Relaxed structures from a DFT study of these cases:
- trimethylamine adsorbed on bare Cu(111)
- the reaction NMe3 → C3H8N* + H* (by C-H scission; NMe3 = trimethylamine) on bare Cu(111)

They can include metastable forms and reference structures, such as a clean host or a free molecule. Learned potentials proposed many of the starting structures, and made any amorphous part.

A slab (C3Cu64H9N), relaxed in r2SCAN+rVV10 with the first 32 atoms held:
77
Lattice="10.07 0 0 -5.035 8.7209 0 0 0 25" pbc="T T F"
Cu 0 1.454 6
Cu 2.518 1.454 6
Cu 5.035 1.454 6
Cu 7.552 1.454 6
Cu -1.259 3.634 6
Cu 1.259 3.634 6
Cu 3.776 3.634 6
Cu 6.294 3.634 6
Cu -2.518 5.814 6
Cu 0 5.814 6
Cu 2.518 5.814 6
Cu 5.035 5.814 6
Cu -3.776 7.994 6
Cu -1.259 7.994 6
Cu 1.259 7.994 6
Cu 3.776 7.994 6
Cu 1.259 0.727 8.056
Cu 3.776 0.727 8.056
Cu 6.294 0.727 8.056
Cu 8.811 0.727 8.056
Cu 0 2.907 8.056
Cu 2.518 2.907 8.056
Cu 5.035 2.907 8.056
Cu 7.552 2.907 8.056
Cu -1.259 5.087 8.056
Cu 1.259 5.087 8.056
Cu 3.776 5.087 8.056
Cu 6.294 5.087 8.056
Cu -2.518 7.267 8.056
Cu 0 7.267 8.056
Cu 2.518 7.267 8.056
Cu 5.035 7.267 8.056
Cu 2.507 0.003 10.092
Cu 5.027 0.007 10.091
Cu 7.547 0.004 10.092
Cu 10.062 0.004 10.092
Cu 1.249 2.184 10.092
Cu 3.768 2.185 10.1
Cu 6.286 2.185 10.1
Cu 8.805 2.183 10.092
Cu -0.008 4.387 10.137
Cu 2.511 4.364 10.092
Cu 5.027 4.365 10.1
Cu 7.543 4.364 10.092
Cu -1.248 6.534 10.138
Cu 1.232 6.534 10.137
Cu 3.769 6.547 10.092
Cu 6.286 6.547 10.092
Cu -0.01 1.456 12.129
Cu 2.506 1.458 12.14
Cu 5.025 1.464 12.141
Cu 7.544 1.458 12.14
Cu -1.286 3.623 12.111
Cu 1.267 3.622 12.112
Cu 3.771 3.636 12.141
Cu 6.28 3.637 12.141
Cu -2.551 5.812 12.112
Cu 2.531 5.812 12.111
Cu 5.025 5.821 12.14
Cu -3.789 8.001 12.13
Cu -1.274 8.024 12.111
Cu 1.254 8.023 12.111
Cu 3.769 8.001 12.129
Cu -0.01 5.82 12.354
N -0.009 5.821 14.558
H 0.757 3.864 14.713
H -1.014 3.975 14.712
H 2.092 5.874 14.707
H -2.087 6.136 14.713
H 1.303 7.463 14.71
H -1.105 7.614 14.706
C -0.096 4.445 15.071
C 1.226 6.434 15.069
C -1.157 6.585 15.069
H -0.097 4.446 16.171
H 1.229 6.433 16.168
H -1.156 6.589 16.169

A slab (C3Cu64H9N), relaxed in r2SCAN+rVV10 with the first 32 atoms held:
77
Lattice="10.07 0 0 -5.035 8.7209 0 0 0 25" pbc="T T F"
Cu 0 1.454 6
Cu 2.518 1.454 6
Cu 5.035 1.454 6
Cu 7.552 1.454 6
Cu -1.259 3.634 6
Cu 1.259 3.634 6
Cu 3.776 3.634 6
Cu 6.294 3.634 6
Cu -2.518 5.814 6
Cu 0 5.814 6
Cu 2.518 5.814 6
Cu 5.035 5.814 6
Cu -3.776 7.994 6
Cu -1.259 7.994 6
Cu 1.259 7.994 6
Cu 3.776 7.994 6
Cu 1.259 0.727 8.056
Cu 3.776 0.727 8.056
Cu 6.294 0.727 8.056
Cu 8.811 0.727 8.056
Cu 0 2.907 8.056
Cu 2.518 2.907 8.056
Cu 5.035 2.907 8.056
Cu 7.552 2.907 8.056
Cu -1.259 5.087 8.056
Cu 1.259 5.087 8.056
Cu 3.776 5.087 8.056
Cu 6.294 5.087 8.056
Cu -2.518 7.267 8.056
Cu 0 7.267 8.056
Cu 2.518 7.267 8.056
Cu 5.035 7.267 8.056
Cu 2.508 0.005 10.099
Cu 5.029 0.006 10.108
Cu 7.542 0.005 10.108
Cu 10.063 0.006 10.099
Cu 1.251 2.187 10.096
Cu 3.769 2.184 10.104
Cu 6.285 2.183 10.108
Cu 8.802 2.185 10.103
Cu -0.007 4.364 10.096
Cu 2.508 4.364 10.096
Cu 5.025 4.366 10.099
Cu 7.546 4.366 10.099
Cu -1.267 6.544 10.098
Cu 1.25 6.546 10.103
Cu 3.768 6.544 10.099
Cu 6.286 6.545 10.101
Cu -0.004 1.46 12.133
Cu 2.502 1.459 12.133
Cu 5.021 1.462 12.149
Cu 7.547 1.461 12.148
Cu -1.266 3.644 12.134
Cu 1.248 3.64 12.137
Cu 3.763 3.645 12.133
Cu 6.284 3.651 12.129
Cu -2.528 5.82 12.142
Cu -0.013 5.815 12.134
Cu 2.51 5.815 12.134
Cu 5.026 5.82 12.142
Cu -3.787 7.999 12.142
Cu -1.279 7.994 12.129
Cu 1.248 7.995 12.148
Cu 3.776 7.994 12.129
H 7.578 1.447 14.322
H 5.022 1.492 14.306
H 1.229 7.976 14.32
C 5.098 1.445 15.428
C 7.488 1.403 15.442
C 1.221 8.075 15.44
N 6.278 0.735 15.836
H 4.199 0.944 15.787
H 8.363 0.868 15.812
H 7.498 2.431 15.804
H 5.12 2.474 15.788
H 0.315 7.584 15.797
H 2.1 7.55 15.813

A slab (C3Cu64H9N), relaxed in r2SCAN+rVV10 with the first 32 atoms held:
77
Lattice="10.07 0 0 -5.035 8.7209 0 0 0 25" pbc="T T F"
Cu 0 1.454 6
Cu 2.518 1.454 6
Cu 5.035 1.454 6
Cu 7.552 1.454 6
Cu -1.259 3.634 6
Cu 1.259 3.634 6
Cu 3.776 3.634 6
Cu 6.294 3.634 6
Cu -2.518 5.814 6
Cu 0 5.814 6
Cu 2.518 5.814 6
Cu 5.035 5.814 6
Cu -3.776 7.994 6
Cu -1.259 7.994 6
Cu 1.259 7.994 6
Cu 3.776 7.994 6
Cu 1.259 0.727 8.056
Cu 3.776 0.727 8.056
Cu 6.294 0.727 8.056
Cu 8.811 0.727 8.056
Cu 0 2.907 8.056
Cu 2.518 2.907 8.056
Cu 5.035 2.907 8.056
Cu 7.552 2.907 8.056
Cu -1.259 5.087 8.056
Cu 1.259 5.087 8.056
Cu 3.776 5.087 8.056
Cu 6.294 5.087 8.056
Cu -2.518 7.267 8.056
Cu 0 7.267 8.056
Cu 2.518 7.267 8.056
Cu 5.035 7.267 8.056
Cu 2.507 0.004 10.092
Cu 5.027 0.006 10.092
Cu 7.547 0.004 10.091
Cu 10.062 0.005 10.095
Cu 1.249 2.183 10.091
Cu 3.768 2.184 10.098
Cu 6.287 2.185 10.098
Cu 8.805 2.183 10.092
Cu -0.007 4.387 10.137
Cu 2.511 4.364 10.092
Cu 5.027 4.366 10.098
Cu 7.543 4.364 10.092
Cu -1.248 6.534 10.138
Cu 1.231 6.535 10.137
Cu 3.769 6.548 10.092
Cu 6.286 6.548 10.091
Cu -0.009 1.456 12.133
Cu 2.506 1.459 12.139
Cu 5.025 1.465 12.136
Cu 7.543 1.458 12.138
Cu -1.282 3.623 12.109
Cu 1.263 3.621 12.113
Cu 3.771 3.636 12.136
Cu 6.279 3.637 12.136
Cu -2.551 5.816 12.113
Cu 2.529 5.816 12.11
Cu 5.026 5.821 12.139
Cu -3.789 8 12.134
Cu -1.277 8.021 12.11
Cu 1.257 8.021 12.112
Cu 3.768 8.002 12.133
Cu -0.011 5.82 12.361
N -0.007 5.82 14.571
H -0.28 3.737 14.721
H -1.777 4.688 14.728
H 1.859 4.853 14.722
H 1.933 6.626 14.721
H -1.674 7.099 14.722
H -0.101 7.919 14.727
C -0.746 4.655 15.084
C 1.372 5.762 15.082
C -0.645 7.042 15.084
H -0.742 4.653 16.184
H 1.374 5.763 16.181
H -0.648 7.041 16.184

A slab (C3Cu64H9N), relaxed in r2SCAN+rVV10 with the first 32 atoms held:
77
Lattice="10.07 0 0 -5.035 8.7209 0 0 0 25" pbc="T T F"
Cu 0 1.454 6
Cu 2.518 1.454 6
Cu 5.035 1.454 6
Cu 7.552 1.454 6
Cu -1.259 3.634 6
Cu 1.259 3.634 6
Cu 3.776 3.634 6
Cu 6.294 3.634 6
Cu -2.518 5.814 6
Cu 0 5.814 6
Cu 2.518 5.814 6
Cu 5.035 5.814 6
Cu -3.776 7.994 6
Cu -1.259 7.994 6
Cu 1.259 7.994 6
Cu 3.776 7.994 6
Cu 1.259 0.727 8.056
Cu 3.776 0.727 8.056
Cu 6.294 0.727 8.056
Cu 8.811 0.727 8.056
Cu 0 2.907 8.056
Cu 2.518 2.907 8.056
Cu 5.035 2.907 8.056
Cu 7.552 2.907 8.056
Cu -1.259 5.087 8.056
Cu 1.259 5.087 8.056
Cu 3.776 5.087 8.056
Cu 6.294 5.087 8.056
Cu -2.518 7.267 8.056
Cu 0 7.267 8.056
Cu 2.518 7.267 8.056
Cu 5.035 7.267 8.056
Cu 2.51 0.007 10.091
Cu 5.029 0.003 10.091
Cu 7.545 0.005 10.094
Cu 10.06 0.004 10.092
Cu 1.251 2.184 10.099
Cu 3.769 2.185 10.1
Cu 6.288 2.183 10.092
Cu 8.801 2.184 10.091
Cu -2.525 4.388 10.139
Cu -0.006 4.364 10.091
Cu 2.51 4.366 10.1
Cu 5.025 4.364 10.091
Cu -3.765 6.534 10.14
Cu -1.286 6.535 10.137
Cu 1.251 6.547 10.092
Cu 3.768 6.548 10.091
Cu -0.011 1.459 12.139
Cu 2.509 1.464 12.139
Cu 5.026 1.457 12.139
Cu 7.544 1.457 12.13
Cu -1.252 3.623 12.113
Cu 1.253 3.636 12.14
Cu 3.761 3.638 12.14
Cu 6.266 3.624 12.11
Cu 0.011 5.813 12.111
Cu 2.507 5.821 12.14
Cu 5 5.814 12.114
Cu -3.791 8.023 12.11
Cu -1.262 8.022 12.113
Cu 1.252 8.002 12.13
Cu 3.764 8.001 12.132
Cu -2.531 5.82 12.363
N -2.532 5.822 14.572
H 7.836 3.741 14.724
H 6.139 4.256 14.727
H -0.474 5.4 14.718
H 5.585 6.599 14.732
H -0.884 7.125 14.729
H -3.196 7.817 14.715
C 7.141 4.501 15.085
C -1.19 6.139 15.083
C -3.477 6.828 15.084
H 7.142 4.501 16.185
H -1.188 6.132 16.183
H -3.47 6.836 16.183

A slab (C3Cu64H9N), relaxed in r2SCAN+rVV10 with the first 32 atoms held:
77
Lattice="10.07 0 0 -5.035 8.7209 0 0 0 25" pbc="T T F"
Cu 0 1.454 6
Cu 2.518 1.454 6
Cu 5.035 1.454 6
Cu 7.552 1.454 6
Cu -1.259 3.634 6
Cu 1.259 3.634 6
Cu 3.776 3.634 6
Cu 6.294 3.634 6
Cu -2.518 5.814 6
Cu 0 5.814 6
Cu 2.518 5.814 6
Cu 5.035 5.814 6
Cu -3.776 7.994 6
Cu -1.259 7.994 6
Cu 1.259 7.994 6
Cu 3.776 7.994 6
Cu 1.259 0.727 8.056
Cu 3.776 0.727 8.056
Cu 6.294 0.727 8.056
Cu 8.811 0.727 8.056
Cu 0 2.907 8.056
Cu 2.518 2.907 8.056
Cu 5.035 2.907 8.056
Cu 7.552 2.907 8.056
Cu -1.259 5.087 8.056
Cu 1.259 5.087 8.056
Cu 3.776 5.087 8.056
Cu 6.294 5.087 8.056
Cu -2.518 7.267 8.056
Cu 0 7.267 8.056
Cu 2.518 7.267 8.056
Cu 5.035 7.267 8.056
Cu 2.508 0.005 10.098
Cu 5.028 0.006 10.107
Cu 7.542 0.006 10.109
Cu 10.063 0.005 10.099
Cu 1.25 2.187 10.096
Cu 3.769 2.184 10.104
Cu 6.286 2.183 10.108
Cu 8.802 2.184 10.103
Cu -0.007 4.364 10.095
Cu 2.507 4.365 10.096
Cu 5.025 4.366 10.098
Cu 7.545 4.366 10.098
Cu -1.268 6.543 10.098
Cu 1.25 6.546 10.103
Cu 3.767 6.544 10.098
Cu 6.285 6.545 10.102
Cu -0.005 1.458 12.136
Cu 2.501 1.46 12.132
Cu 5.02 1.461 12.148
Cu 7.546 1.463 12.148
Cu -1.266 3.645 12.132
Cu 1.248 3.639 12.137
Cu 3.763 3.645 12.134
Cu 6.281 3.652 12.128
Cu -2.53 5.818 12.144
Cu -0.014 5.815 12.133
Cu 2.509 5.815 12.133
Cu 5.023 5.823 12.141
Cu -3.784 8 12.143
Cu -1.279 7.994 12.128
Cu 1.249 7.994 12.146
Cu 3.776 7.994 12.13
H 4.92 1.324 14.316
H 7.463 1.657 14.29
H 1.416 8 14.327
C 5.037 1.333 15.435
C 7.415 1.574 15.412
C 1.398 8.113 15.445
H 8.355 1.131 15.742
H 4.209 0.753 15.844
N 6.299 0.771 15.826
H 4.958 2.372 15.758
H 7.326 2.589 15.8
H 0.559 7.526 15.817
H 2.334 7.699 15.821

A slab (C3Cu64H9N), relaxed in r2SCAN+rVV10 with the first 32 atoms held:
77
Lattice="10.07 0 0 -5.035 8.7209 0 0 0 25" pbc="T T F"
Cu 0 1.454 6
Cu 2.518 1.454 6
Cu 5.035 1.454 6
Cu 7.552 1.454 6
Cu -1.259 3.634 6
Cu 1.259 3.634 6
Cu 3.776 3.634 6
Cu 6.294 3.634 6
Cu -2.518 5.814 6
Cu 0 5.814 6
Cu 2.518 5.814 6
Cu 5.035 5.814 6
Cu -3.776 7.994 6
Cu -1.259 7.994 6
Cu 1.259 7.994 6
Cu 3.776 7.994 6
Cu 1.259 0.727 8.056
Cu 3.776 0.727 8.056
Cu 6.294 0.727 8.056
Cu 8.811 0.727 8.056
Cu 0 2.907 8.056
Cu 2.518 2.907 8.056
Cu 5.035 2.907 8.056
Cu 7.552 2.907 8.056
Cu -1.259 5.087 8.056
Cu 1.259 5.087 8.056
Cu 3.776 5.087 8.056
Cu 6.294 5.087 8.056
Cu -2.518 7.267 8.056
Cu 0 7.267 8.056
Cu 2.518 7.267 8.056
Cu 5.035 7.267 8.056
Cu 2.507 0.006 10.108
Cu 5.028 0.005 10.098
Cu 7.543 0.005 10.098
Cu 10.063 0.006 10.108
Cu 1.25 2.183 10.108
Cu 3.767 2.184 10.103
Cu 6.285 2.187 10.096
Cu 8.803 2.185 10.103
Cu -0.01 4.366 10.099
Cu 2.511 4.366 10.099
Cu 5.028 4.364 10.096
Cu 7.543 4.364 10.096
Cu -1.267 6.544 10.099
Cu 1.25 6.545 10.101
Cu 3.768 6.544 10.099
Cu 6.285 6.546 10.103
Cu -0.015 1.461 12.147
Cu 2.511 1.461 12.148
Cu 5.03 1.459 12.133
Cu 7.537 1.459 12.133
Cu -1.272 3.644 12.133
Cu 3.769 3.644 12.134
Cu 6.283 3.639 12.136
Cu 1.249 3.651 12.129
Cu -2.525 5.815 12.133
Cu -0.01 5.82 12.141
Cu 2.507 5.82 12.141
Cu 5.022 5.815 12.134
Cu -3.787 7.995 12.147
Cu -1.259 7.994 12.129
Cu 1.248 7.999 12.141
Cu 3.756 7.994 12.129
H -0.035 1.464 14.316
H 2.525 1.469 14.319
H -3.784 7.971 14.333
C 0.049 1.423 15.436
C 2.439 1.428 15.439
C -3.787 8.076 15.451
N 1.245 0.738 15.84
H 3.327 0.914 15.808
H 9.232 0.905 15.803
H 0.053 2.454 15.793
H 2.43 2.459 15.795
H -2.894 7.572 15.822
H 5.391 7.568 15.817

A slab (C3Cu64H9N), relaxed in r2SCAN+rVV10 with the first 32 atoms held:
77
Lattice="10.07 0 0 -5.035 8.7209 0 0 0 25" pbc="T T F"
Cu 0 1.454 6
Cu 2.518 1.454 6
Cu 5.035 1.454 6
Cu 7.552 1.454 6
Cu -1.259 3.634 6
Cu 1.259 3.634 6
Cu 3.776 3.634 6
Cu 6.294 3.634 6
Cu -2.518 5.814 6
Cu 0 5.814 6
Cu 2.518 5.814 6
Cu 5.035 5.814 6
Cu -3.776 7.994 6
Cu -1.259 7.994 6
Cu 1.259 7.994 6
Cu 3.776 7.994 6
Cu 1.259 0.727 8.056
Cu 3.776 0.727 8.056
Cu 6.294 0.727 8.056
Cu 8.811 0.727 8.056
Cu 0 2.907 8.056
Cu 2.518 2.907 8.056
Cu 5.035 2.907 8.056
Cu 7.552 2.907 8.056
Cu -1.259 5.087 8.056
Cu 1.259 5.087 8.056
Cu 3.776 5.087 8.056
Cu 6.294 5.087 8.056
Cu -2.518 7.267 8.056
Cu 0 7.267 8.056
Cu 2.518 7.267 8.056
Cu 5.035 7.267 8.056
Cu 2.514 0.004 10.085
Cu 5.031 0.005 10.082
Cu 7.569 0.011 10.143
Cu 1.257 2.184 10.085
Cu 3.773 2.186 10.081
Cu 6.289 2.185 10.087
Cu 8.805 2.182 10.092
Cu -0.03 4.351 10.111
Cu 2.51 4.382 10.116
Cu 5.048 4.381 10.144
Cu 7.544 4.365 10.092
Cu -1.262 6.548 10.086
Cu 1.267 6.534 10.12
Cu 3.749 6.532 10.122
Cu 6.275 6.541 10.102
Cu 5.021 8.715 10.101
Cu 0.01 1.454 12.112
Cu 2.513 1.461 12.127
Cu 5.013 1.45 12.119
Cu 1.228 3.616 12.111
Cu 3.776 3.603 12.091
Cu -2.519 5.838 12.114
Cu -0.04 5.811 12.116
Cu -3.739 8.026 12.108
Cu -1.263 8.001 12.13
Cu 1.223 8.023 12.096
Cu 7.546 1.457 12.183
Cu -1.278 3.633 12.188
Cu 6.285 3.642 12.181
Cu 2.451 5.785 12.25
Cu 5.027 5.862 12.21
Cu 3.801 7.982 12.2
H 7.535 2.912 13.124
C 4.065 6.694 13.96
N 2.809 5.976 14.286
H 4.925 6.2 14.431
H 4.04 7.709 14.38
H 3.785 4.121 14.477
H 1.701 7.751 14.506
C 3.057 4.731 15.021
C 1.866 6.81 15.038
H 2.127 4.167 15.102
H 0.911 6.29 15.122
H 3.452 4.95 16.023
H 2.262 7.029 16.04
